Relaxed structures: amorphous Ti81Hf11Bi8 oxide

A learned potential made each cell by melting and quenching, and DFT then relaxed it at 0 K.

A cell of the glass, with its volume free (Bi2Hf4O65Ti27), relaxed in r2SCAN+rVV10:
98
Lattice="10.5348 0 0 0 10.5348 0 0 0 10.5348" pbc="T T T"
Ti 6.805 4.119 0.024
O 1.86 8.383 0.004
O 10.459 10.229 0.232
O 0.815 5.636 0.256
O 7.947 9.826 0.282
Ti 2.453 6.679 0.371
Hf 9.405 5.936 0.785
O 4.224 7.07 0.762
Ti 8.834 0.907 0.866
O 7.32 1.913 1.056
O 1.284 2.161 1.134
O 2.947 4.829 1.123
O 9.818 7.91 1.167
O 5.501 3.56 1.264
O 7.443 5.505 1.337
Ti 5.44 1.572 1.433
Ti 1.205 3.986 1.364
Ti 1.084 9.181 1.442
Ti 5.924 6.735 1.671
O 5.493 10.166 1.67
O 10.016 4.357 1.938
O 2.167 10.493 2.057
O 1.782 7.452 2.247
O 3.889 2.165 2.318
O 9.562 1.211 2.439
Ti 4.013 4.175 2.446
O 6.441 8.036 2.723
O 4.937 5.666 2.764
Ti 2.132 1.536 2.964
O 1.971 3.679 3.08
Bi 8.278 3.292 3.281
O 0.132 9.325 3.294
O 6.078 1.232 3.384
Ti 6.253 9.768 3.401
O 10.094 6.683 3.768
O 8.005 9.993 3.762
Ti 1.124 7.79 3.891
Ti 9.627 0.196 4.039
O 6.301 3.686 4.199
O 0.896 1.354 4.353
O 2.446 9.003 4.445
O 3.434 1.122 4.518
O 3.9 3.844 4.481
Ti 5.065 2.274 4.569
O 8.443 4.959 4.707
O 9.013 2.04 4.862
O 5.127 9.489 4.854
O 1.899 6.25 4.962
O 0.357 4.154 5.093
O 5.9 6.669 5.136
Ti 2.308 4.391 5.215
Ti 10.002 5.827 5.3
Ti 3.361 10.079 5.472
O 0.431 7.848 5.922
Bi 6.704 4.912 5.968
O 9.682 10.422 5.976
Hf 0.111 2.312 6.075
O 5.561 2.168 6.235
Ti 5.58 8.013 6.2
O 7.206 8.963 6.3
O 2.007 3.146 6.639
O 3.61 8.195 6.634
O 3.216 5.315 6.721
O 1.81 10.393 6.687
O 8.729 6.288 6.787
Ti 2.16 6.928 6.838
Ti 0.369 9.306 6.991
Ti 8.079 10.162 7.241
O 9.399 3.793 7.297
O 4.215 0.156 7.356
O 7.859 1.488 7.386
O 0.717 5.761 7.518
O 5.762 7.022 7.754
O 10.51 1.629 8.035
Hf 5.618 1.563 8.148
O 1.571 8.333 8.101
Ti 2.814 4.096 8.199
Ti 9.571 5.625 8.201
O 9.439 9.385 8.289
Ti 2.983 9.705 8.346
O 4.201 3.109 8.419
O 6.648 10.254 8.541
Ti 8.769 2.662 8.559
O 6.928 2.901 9.11
O 3.13 6.086 9.133
Ti 4.947 6.838 9.345
O 4.299 8.791 9.304
O 2.232 0.476 9.36
O 1.568 3.388 9.441
O 9.269 7.01 9.465
Ti 0.96 1.699 9.731
O 8.745 4.554 9.731
O 5.728 5.198 9.75
O 5.095 1.053 10.19
O 9.557 2.08 10.205
Ti 9.338 8.793 10.171
Hf 5.885 9.595 10.285
O 6.405 7.642 10.434

A cell of the glass, with its volume free (Bi4Hf3O66Ti27), relaxed in r2SCAN+rVV10:
100
Lattice="10.5849 0 0 0 10.5849 0 0 0 10.5849" pbc="T T T"
O 5.978 0.1 0.083
Ti 10.134 6.896 0.252
Ti 0.636 1.217 0.392
O 5.623 5.526 0.366
O 6.596 8.237 0.629
Bi 8.454 9.669 0.698
Ti 8.466 2.933 0.757
O 1.017 3.021 0.775
O 3.13 5.264 0.801
Ti 4.447 1.042 0.891
Bi 1.851 9.103 0.867
O 9.198 1.388 0.991
O 3.8 2.888 1.176
O 8.293 5.979 1.182
O 3.906 9.996 1.552
Ti 2.349 3.901 1.817
O 10.13 8.017 1.791
O 0.849 0.402 1.995
O 6.993 3.385 1.97
Ti 4.664 5.957 2.026
O 5.574 1.298 2.328
O 9.328 3.859 2.272
O 4.63 7.627 2.44
O 0.902 5.242 2.617
Ti 7.791 5.103 2.723
O 2.262 8.008 2.82
O 8.186 9.4 3.026
O 6.06 5.46 3.081
O 3.383 5.139 3.244
Ti 3.858 9.172 3.313
Ti 6.26 2.496 3.442
O 1.745 2.896 3.452
O 2.942 0.421 3.582
Ti 10.562 3.609 3.623
Ti 1.761 6.431 3.636
Ti 9.481 8.194 3.77
Ti 0.861 0.758 3.877
O 8.555 6.375 3.936
O 5.526 9.595 3.862
O 10.035 1.906 4.106
O 0.176 9.682 4.243
O 4.627 2.851 4.252
O 7.583 3.828 4.55
O 7.171 1.203 4.625
Ti 7.135 9.874 4.552
O 0.456 7.329 4.685
Ti 3.366 1.476 5.035
Ti 3.547 4.311 5.072
O 10.166 4.578 5.105
O 3.232 8.87 5.147
O 2.115 5.534 5.296
O 8.548 8.72 5.287
Ti 8.215 5.381 5.622
O 1.624 0.642 5.655
O 4.765 5.103 6.036
Hf 1.278 9.113 5.995
Ti 8.022 2.284 6.056
O 2.847 2.978 6.08
O 4.382 0.626 6.185
O 6.358 9.274 6.246
Ti 0.507 5.75 6.378
O 6.905 6.378 6.489
O 9.385 6.447 6.649
Ti 4.505 9.369 6.61
O 9.277 1.356 6.806
O 8.337 3.949 6.945
O 1.315 7.31 7.071
O 4.285 7.579 7.16
O 6.791 1.997 7.421
Bi 8.049 8.125 7.398
O 10.353 9.568 7.356
Ti 5.247 6.013 7.524
O 2.655 9.459 7.633
O 0.601 4.629 7.751
Bi 2.706 1.419 8.345
Ti 9.817 0.351 8.369
O 5.243 10.064 8.417
O 5.718 4.363 8.475
Hf 2.637 7.508 8.555
Ti 7.576 3.836 8.65
O 3.694 5.782 8.732
O 8.053 0.046 8.94
O 0.468 1.777 8.934
O 6.141 7.475 8.899
Ti 6.302 1.055 8.965
O 7.896 5.529 9.107
O 2.468 3.467 9.206
Ti 0.562 3.843 9.388
O 4.626 1.956 9.503
O 9.229 3.389 9.671
Hf 4.237 4.14 9.927
O 1.089 7.566 9.944
O 8.829 7.779 9.922
O 7.008 2.564 10.038
Ti 5.377 8.927 9.961
O 3.684 8.357 10.108
O 10.462 10.229 10.127
O 0.187 5.258 10.41
Ti 7.087 6.581 10.401
O 2.458 0.732 10.473

A cell of the glass, with its volume free (Bi2Hf4O67Ti28), relaxed in r2SCAN+rVV10:
101
Lattice="10.5454 0 0 0 10.5454 0 0 0 10.5454" pbc="T T T"
O 6.981 2.173 0.012
O 4.023 8.877 0.242
O 7.997 10.445 0.2
O 3.116 0.806 0.256
O 0.084 0.451 0.418
O 5.278 6.071 0.409
O 1.531 7.447 0.351
O 10.441 5.686 0.503
Ti 9.078 1.629 0.709
O 2.619 4.734 0.843
O 1.473 2.605 1.04
O 4.479 3.067 0.979
Hf 0.273 8.948 1.106
O 5.584 0.316 1.325
Ti 5.983 2.175 1.621
O 9.336 3.124 1.629
Bi 8.675 5.109 1.61
Ti 1.399 5.926 1.66
O 6.284 8.224 1.708
Ti 3.89 10.151 1.674
Ti 7.439 9.73 1.828
Hf 4.388 5.074 1.897
O 1.93 9.744 2.01
Ti 1.494 1.158 2.126
O 9.034 8.96 2.129
O 3.029 6.66 2.317
O 7.852 1.156 2.363
O 6.388 3.835 2.512
O 3.261 1.108 2.752
O 0.73 7.634 2.796
O 10.448 0.635 2.975
O 0.445 5.018 3.062
O 4.092 8.954 3.135
O 5.286 6.213 3.502
O 5.49 1.757 3.564
Ti 2.43 8.033 3.561
Ti 5.808 7.982 3.559
O 6.729 9.796 3.616
O 3.479 4.337 3.663
O 1.554 2.417 3.823
Ti 8.994 1.162 3.879
Hf 3.584 2.396 4.338
Ti 0.434 3.739 4.324
O 7.479 7.434 4.335
O 9.4 2.864 4.361
Ti 6.607 3.252 4.413
O 3.041 6.844 4.837
Ti 5.864 0.165 4.948
O 7.511 4.728 4.86
Bi 9.88 8.391 4.873
Ti 4.184 5.511 5.069
O 7.288 1.62 5.222
O 1.533 8.796 5.166
O 8.996 10.41 5.203
O 4.095 0.613 5.344
O 5.123 3.591 5.317
O 5.261 8.667 5.334
Ti 7.443 6.323 5.72
O 9.354 6.314 5.865
O 0.76 4.27 6.081
O 2.819 2.596 6.31
O 5.577 6.086 6.306
O 6.391 10.305 6.665
Ti 8.263 0.804 6.818
O 3.342 5.121 6.767
O 1.453 0.354 7.008
Ti 3.203 0.868 6.967
O 7.316 7.825 7.149
Ti 5.553 8.628 7.141
O 10.217 8.774 7.084
Ti 1.516 8.909 7.135
O 9.787 1.547 7.178
Ti 9.964 5.147 7.198
O 3.597 9.419 7.437
O 8.603 4.096 7.506
Ti 2.152 3.914 7.611
O 7.116 1.777 8.061
Ti 4.727 5.409 8.083
O 1.697 7.371 8.1
O 8.36 10.151 8.337
O 6.058 4.324 8.389
O 9.469 6.522 8.424
O 4.036 1.158 8.532
O 0.843 4.965 8.491
O 4.963 7.222 8.561
Ti 8.624 8.184 8.583
Hf 0.338 0.952 8.789
O 1.671 2.415 8.874
Ti 7.621 3.508 9
O 3.439 4.192 8.999
O 5.667 9.652 9.079
O 1.673 9.845 9.159
Ti 6.896 0.451 9.345
Ti 0.58 6.751 9.436
Ti 3.497 10.055 9.377
O 9.345 2.213 9.575
O 7.383 7.764 9.854
O 10.03 8.396 9.86
O 7.942 4.689 10.251
Ti 5.626 7.713 10.34
Ti 2.848 2.909 10.462

A cell of the glass, with its volume free (Bi2Hf4O65Ti27), relaxed in r2SCAN+rVV10:
98
Lattice="10.331 0 0 0 10.331 0 0 0 10.331" pbc="T T T"
O 7.07 8.501 0.004
O 3.027 0.997 0.082
O 4.101 5.418 0.086
Ti 0.76 3.881 0.225
O 1.105 5.634 0.243
O 9.845 7.869 0.239
O 4.521 8.822 0.405
O 6.101 0.669 0.733
Ti 8.302 7.055 0.751
Ti 5.548 4.609 0.913
O 8.687 0.392 1.009
O 4.737 2.905 1.36
O 6.604 6.047 1.418
O 1.999 9.025 1.354
Ti 10.011 1.45 1.628
Ti 3.126 1.883 1.596
O 2.024 3.449 1.589
Ti 6.028 9.22 1.591
Bi 3.184 7.01 1.806
O 7.171 3.305 1.911
O 9.927 3.298 2.074
O 1.42 1.057 2.23
Ti 6.089 1.87 2.278
O 7.492 8.149 2.33
O 8.917 5.897 2.366
O 4.164 0.725 2.658
O 4.799 5.322 2.813
O 5.079 7.973 2.823
O 6.762 0.062 3.039
O 1.421 5.577 2.957
Ti 8.405 4.206 3.185
Hf 1.291 9.599 3.223
Ti 6.454 6.692 3.314
O 10.031 8.287 3.296
O 9.672 0.337 3.404
Ti 1.201 3.694 3.396
Ti 0.005 6.451 3.68
O 2.439 7.964 3.669
Ti 8.3 9.322 3.706
O 2.933 3.159 3.911
O 5.503 2.514 3.963
O 9.902 4.629 4.342
O 7.1 4.88 4.264
O 8.15 2.517 4.368
Ti 4.166 4.491 4.368
O 0.562 2.325 4.53
O 7.928 7.421 4.582
Hf 4.273 0.887 4.707
O 2.325 0.049 4.771
O 3.181 5.738 5.033
O 5.61 6.75 5.106
Ti 9.555 1.393 5.156
Hf 3.736 7.741 5.169
O 4.789 9.471 5.339
O 8.171 10.036 5.37
Ti 6.688 2.958 5.514
O 0.425 6.731 5.45
O 5.038 3.968 5.952
O 5.904 1.403 6.139
Ti 7.225 6.683 6.194
O 0.108 10.204 6.236
O 3.359 1.523 6.502
O 1.385 3.973 6.511
Ti 0.187 5.425 6.617
O 2.621 8.248 6.663
O 9.152 2.186 6.791
Hf 2.067 10.141 6.899
O 8.642 5.501 6.972
O 7.317 8.247 7.105
Ti 8.904 9.415 7.095
O 6.995 3.624 7.242
Ti 2.53 3.061 7.532
O 6.03 6.108 7.631
O 3.499 4.969 7.743
O 9.809 8.027 7.703
Ti 4.945 1.101 7.753
Ti 5.301 4.449 7.847
O 1.313 1.656 7.889
O 1.045 6.111 8.087
O 3.787 10.033 8.275
Ti 9.869 1.911 8.434
O 4.485 2.681 8.429
O 6.341 0.096 8.496
O 9.013 0.16 8.606
Ti 8.091 4.395 8.666
Bi 5.601 8.332 8.695
O 9.862 3.855 8.873
O 1.32 9.479 8.881
Ti 0.619 7.733 9.116
Ti 2.608 5.624 9.236
O 2.101 3.691 9.303
O 7.991 2.365 9.395
O 6.308 4.308 9.567
O 2.601 7.483 9.563
O 8.326 5.872 9.718
Ti 7.595 0.707 9.865
Ti 2.809 9.542 10.082
O 0.261 1.903 10.307

A cell of the glass, with its volume free (Bi4Hf3O66Ti27), relaxed in r2SCAN+rVV10:
100
Lattice="10.6616 0 0 0 10.6616 0 0 0 10.6616" pbc="T T T"
Ti 6.566 3.403 0.139
Bi 3.726 6.285 0.059
O 1.68 7.188 0.153
Ti 8.948 9.664 0.17
O 5.507 1.959 0.289
O 2.919 3.6 0.302
Ti 6.054 8.685 0.357
O 0.038 0.028 0.575
O 8.066 0.591 0.622
O 6.039 6.889 0.554
O 10.236 8.212 0.595
Ti 9.16 2.144 0.848
Ti 1.351 8.942 0.814
Ti 1.253 4.2 0.967
O 5.439 4.459 1.113
O 2.672 0.902 1.256
O 7.872 8.606 1.429
O 0.388 2.69 1.491
O 5.44 10.074 1.451
O 10.463 5.532 1.627
Ti 8.891 7.003 1.744
O 7.425 2.666 1.784
Ti 6.484 1.051 1.939
O 2.921 8.921 1.888
Ti 5.95 5.693 2.277
O 2.108 5.006 2.399
O 7.721 5.875 2.505
O 4.461 6.822 2.535
Ti 3.755 10.647 2.494
Hf 0.801 0.904 2.564
O 9.452 1.304 2.665
O 0.613 9.527 2.65
O 4.948 1.422 2.933
Ti 0.692 5.792 3.298
O 9.905 7.24 3.322
O 7.234 0.269 3.495
Ti 3.472 7.795 3.628
O 2.498 0.627 3.778
O 1.705 7.304 3.81
O 5.623 4.774 3.874
O 4.273 9.437 3.995
Ti 0.108 8.725 4.241
Ti 8.892 0.814 4.409
O 0.136 0.744 4.606
Bi 4.424 2.915 4.747
O 0.62 4.586 4.67
O 6.836 7.635 4.664
O 9.098 9.361 4.652
O 8.233 2.445 4.928
Bi 6.112 9.828 5.118
O 4.171 6.984 5.24
Hf 6.097 5.897 5.464
O 2.342 2.466 5.697
O 10.319 7.338 5.748
Ti 8.487 7.656 5.666
O 1.338 9.154 5.664
Hf 1.783 0.514 5.918
O 5.461 1.377 5.97
Ti 1.582 4.137 6.165
O 8.064 0.41 6.311
O 3.593 4.539 6.332
O 7.931 5.985 6.281
O 6.052 3.82 6.405
Ti 7.407 2.323 6.545
O 1.685 6.058 6.712
Ti 3.54 6.478 6.979
Ti 0.949 7.725 6.994
O 8.077 8.509 7.166
O 3.35 10.647 7.174
O 5.421 6.25 7.323
O 0.531 0.51 7.444
O 0.573 3.564 7.489
O 8.555 3.176 7.592
O 2.838 8.056 7.628
O 5.815 9.795 7.567
Ti 5.029 0.835 7.841
Ti 4.88 4.236 7.968
Ti 7.688 10.234 8.014
O 6.837 1.29 8.301
O 4.34 2.611 8.52
O 9.478 5.528 8.506
O 0.146 7.703 8.577
Ti 9.863 3.724 8.715
O 3.585 5.447 8.699
Bi 7.508 6.41 8.666
Ti 3.368 9.471 8.835
O 9.326 10.185 9.057
Ti 0.465 0.594 9.231
O 6.292 4.486 9.188
O 1.974 1.626 9.426
O 4.304 0.251 9.516
O 10.065 2.041 9.728
O 7.244 9.151 9.724
O 1.797 9.668 9.733
O 4.389 8.317 9.928
O 0.62 4.773 9.965
Ti 10.535 6.513 9.992
Ti 3.417 1.946 10.379
O 8.47 3.581 10.483
O 8.738 6.477 10.577

A cell of the glass, with its volume free (Bi2Hf4O65Ti27), relaxed in r2SCAN+rVV10:
98
Lattice="10.358 0 0 0 10.358 0 0 0 10.358" pbc="T T T"
Ti 10.122 5.454 0.029
O 8.183 1.339 0.339
O 5.874 3.053 0.378
O 8.706 4.047 0.361
O 7.785 6.844 0.372
O 1.031 4.308 0.528
Ti 5.446 5.047 0.525
O 2.943 7.23 0.606
Ti 0.523 9.039 0.637
O 1.642 0.19 0.663
O 0.108 7.076 0.821
O 6.954 9.479 1.053
O 5.368 6.812 1.191
O 9.369 9.711 1.268
O 4.059 4.317 1.535
Ti 2.418 1.754 1.601
Ti 6.999 7.785 1.862
O 4.131 1.45 2.016
O 6.637 4.769 2.06
Ti 5.358 2.794 2.19
Ti 8.292 3.892 2.177
O 3.5 9.126 2.22
Ti 3.858 7.372 2.32
Hf 8.271 0.634 2.398
O 9.574 2.393 2.509
O 2.092 5.954 2.516
O 0.921 8.627 2.547
O 7.042 2.237 2.602
O 9.521 5.237 2.652
Ti 0.498 6.831 2.796
O 1.852 3.098 2.853
O 8.393 7.516 2.995
O 1.652 0.754 3.141
Ti 3.057 4.523 3.177
O 5.579 8.112 3.161
Ti 2.327 9.463 3.654
O 4.775 3.525 3.849
O 4.403 5.953 3.768
O 7.142 10.02 3.814
Ti 0.373 1.978 3.862
O 9.633 0.399 3.961
O 2.718 7.672 4.103
O 7.732 4.189 4.188
Ti 8.629 5.945 4.334
O 0.015 6.806 4.558
Ti 5.586 9.234 4.59
O 4.095 10.269 4.572
Ti 5.879 4.977 4.689
O 6.93 6.483 4.807
O 2.348 4.814 4.93
O 9.798 2.701 5.309
Bi 8.744 9.334 5.328
Ti 3.381 6.657 5.472
O 1.829 9.701 5.498
O 1.829 2.018 5.662
O 7.119 1.805 5.833
O 4.719 7.923 5.865
Ti 8.11 3.394 5.991
O 9.134 5.217 6.027
Ti 3.074 0.548 6.138
O 4.249 2.134 6.19
Ti 2.938 3.576 6.24
O 4.428 5.097 6.15
O 6.616 9.529 6.254
O 6.592 4.378 6.388
O 9.762 0.242 6.875
O 2.305 6.751 6.917
O 10.176 7.931 7.031
Ti 5.908 1.313 7.066
Hf 0.369 5.949 7.076
Hf 0.253 2.088 7.171
O 1.176 3.984 7.151
O 4.499 10.319 7.371
Ti 5.621 8.358 7.539
O 8.732 2.968 7.727
O 6.101 6.589 7.673
O 1.905 0.532 7.813
Ti 0.488 9.351 7.835
Ti 5.233 4.659 7.864
O 3.43 3.798 8.008
O 5.804 2.838 8.145
O 7.048 0.785 8.605
O 9.261 5.928 8.645
O 4.233 8.219 8.749
O 7.194 8.518 8.731
O 1.302 5.756 9.016
Ti 7.572 6.626 8.975
O 0.538 2.473 9.102
O 1.711 8.647 9.192
Ti 1.848 3.64 9.329
O 6.695 4.879 9.274
Ti 2.902 6.925 9.273
O 9.719 9.479 9.297
Hf 7.477 2.777 9.441
O 4.28 5.574 9.367
Bi 3.291 10.284 9.454
Ti 7.957 10.001 9.868
O 2.852 2.379 10.257
